Relaxed crystal structures

CsZnCoF6 (Imma), relaxed in r2SCAN+U:
{"group": "Imma", "cell": {"a": 7.288, "b": 7.375, "c": 10.307}, "sites": [["Cs", "4e", 0, 0.25, 0.6214], ["Zn", "4c", 0.25, 0.25, 0.25], ["Co", "4a", 0, 0, 0], ["F", "4e", 0, 0.25, 0.3219], ["F", "4e", 0, 0.25, 0.937], ["F", "16j", 0.189, 0.0484, 0.1212]]}

CoSiF6 (R-3), relaxed in r2SCAN+U:
{"group": "R-3", "cell": {"a": 4.903, "c": 12.841}, "sites": [["Co", "3a", 0, 0, 0], ["Si", "3b", 0, 0, 0.5], ["F", "18f", 0.3034, 0.3708, 0.0907]]}

Mg2CoF6 (P42/mnm), relaxed in r2SCAN+U:
{"group": "P4_2/mnm", "cell": {"a": 4.652, "c": 9.266}, "sites": [["Co", "2a", 0, 0, 0], ["Mg", "4e", 0, 0, 0.3327], ["F", "4f", 0.3074, 0.3074, 0], ["F", "8j", 0.301, 0.301, 0.3289]]}

K2MgCoF6 (Fm-3m), relaxed in r2SCAN+U:
{"group": "Fm-3m", "cell": {"a": 8.047}, "sites": [["K", "8c", 0.25, 0.25, 0.25], ["Co", "4a", 0, 0, 0], ["Mg", "4b", 0.5, 0.5, 0.5], ["F", "24e", 0.2537, 0, 0]]}

CsCoAlF6 (C2/m), relaxed in r2SCAN+U:
{"group": "C2/m", "cell": {"a": 12.384, "b": 7.281, "c": 7.072, "beta": 124.71}, "sites": [["Cs", "4i", 0.3697, 0, 0.6231], ["Co", "4e", 0.25, 0.25, 0], ["Al", "2a", 0, 0, 0], ["Al", "2c", 0, 0, 0.5], ["F", "4i", 0.0453, 0, 0.2952], ["F", "4i", 0.3319, 0, 0.0763], ["F", "8j", 0.1208, 0.175, 0.081], ["F", "8j", 0.1209, 0.175, 0.6604]]}
